Relaxed crystal structures

SrAlSiN3 (Cc), relaxed in HSE06:
{"group": "Cc", "cell": {"a": 9.865, "b": 5.752, "c": 5.15, "beta": 90.1}, "sites": [["Sr", "4a", 0, 0.1879, 0], ["Si", "4a", 0.8251, 0.3503, 0.4868], ["Al", "4a", 0.1796, 0.3475, 0.4799], ["N", "4a", 0.7761, 0.3922, 0.1564], ["N", "4a", 0.2326, 0.3698, 0.1301], ["N", "4a", 0.9954, 0.2912, 0.5015]]}
